Relaxed crystal structures

Bi(HSeO3)(SeO3) (Cc), relaxed in r2SCAN+rVV10:
{"group": "Cc", "cell": {"a": 5.483, "b": 7.547, "c": 13.939, "beta": 89.24}, "sites": [["Bi", "4a", 0, 0.1936, 0], ["H", "4a", -0.0843, 0.1082, 0.7994], ["Se", "4a", 0.456, 0.0667, 0.1404], ["Se", "4a", 0.478, 0.3081, 0.822], ["O", "4a", 0.2599, 0.2468, 0.3576], ["O", "4a", 0.2215, 0.3257, 0.6235], ["O", "4a", 0.3267, 0.3543, 0.9256], ["O", "4a", 0.2435, 0.2313, 0.1299], ["O", "4a", 0.4093, -0.0261, 0.0276], ["O", "4a", 0.5592, 0.5278, 0.789]]}

BiAsO4 (P21/c), relaxed in r2SCAN+rVV10:
{"group": "P2_1/n", "cell": {"a": 6.856, "b": 7.145, "c": 6.722, "beta": 104.76}, "sites": [["Bi", "4e", 0.2811, 0.1359, 0.0861], ["As", "4e", 0.2986, 0.1629, 0.6131], ["O", "4e", 0.2623, 0.0002, 0.4278], ["O", "4e", 0.3884, 0.3559, 0.5202], ["O", "4e", 0.4751, 0.1039, 0.8349], ["O", "4e", 0.108, 0.2078, 0.7229]]}

BiAsO4 (I41/amd), relaxed in r2SCAN+rVV10:
{"group": "I4_1/amd", "origin": 2, "cell": {"a": 7.242, "c": 6.448}, "sites": [["Bi", "4a", 0, 0.75, 0.125], ["As", "4b", 0, 0.25, 0.375], ["O", "16h", 0, 0.4287, 0.2056]]}

Bi2SiO4(SO4) (I-4), relaxed in r2SCAN+rVV10:
{"group": "I-4", "cell": {"a": 4.944, "c": 11.586}, "sites": [["Bi", "2b", 0, 0, 0.5], ["Bi", "2c", 0, 0.5, 0.25], ["Si", "2a", 0, 0, 0], ["S", "2d", 0, 0.5, 0.75], ["O", "8g", 0.1284, -0.2487, 0.0776], ["O", "8g", -0.117, 0.7208, 0.6796]]}

La2SiO4(SO4) (I-4), relaxed in r2SCAN+rVV10:
{"group": "I-4", "cell": {"a": 5.021, "c": 11.793}, "sites": [["La", "2b", 0, 0, 0.5], ["La", "2c", 0, 0.5, 0.25], ["Si", "2a", 0, 0, 0], ["S", "2d", 0, 0.5, 0.75], ["O", "8g", 0.1176, -0.2468, 0.0771], ["O", "8g", -0.1027, 0.723, 0.6809]]}

YBi3(AsO4)4 (P-4), relaxed in r2SCAN+rVV10:
{"group": "P-4", "cell": {"a": 5.057, "c": 11.53}, "sites": [["Y", "1a", 0, 0, 0], ["Bi", "1d", 0.5, 0.5, 0.5], ["Bi", "2g", 0, 0.5, 0.7532], ["As", "1b", 0, 0, 0.5], ["As", "1c", 0.5, 0.5, 0], ["As", "2g", 0, 0.5, 0.2447], ["O", "4h", 0.1402, 0.7536, 0.5787], ["O", "4h", 0.6496, 0.2526, 0.0752], ["O", "4h", 0.8611, 0.7488, 0.1661], ["O", "4h", 0.2456, 0.6385, 0.3244]]}

BiAsO4 (P21/m), relaxed in r2SCAN+rVV10:
{"group": "P2_1/m", "cell": {"a": 5.062, "b": 7.214, "c": 4.774, "beta": 96.46}, "sites": [["Bi", "2e", 0.1259, 0.25, 0.1562], ["As", "2e", 0.614, 0.25, 0.6855], ["O", "2e", 0.2931, 0.25, 0.7565], ["O", "2e", 0.5839, 0.25, 0.3313], ["O", "4f", 0.798, 0.0715, 0.8297]]}
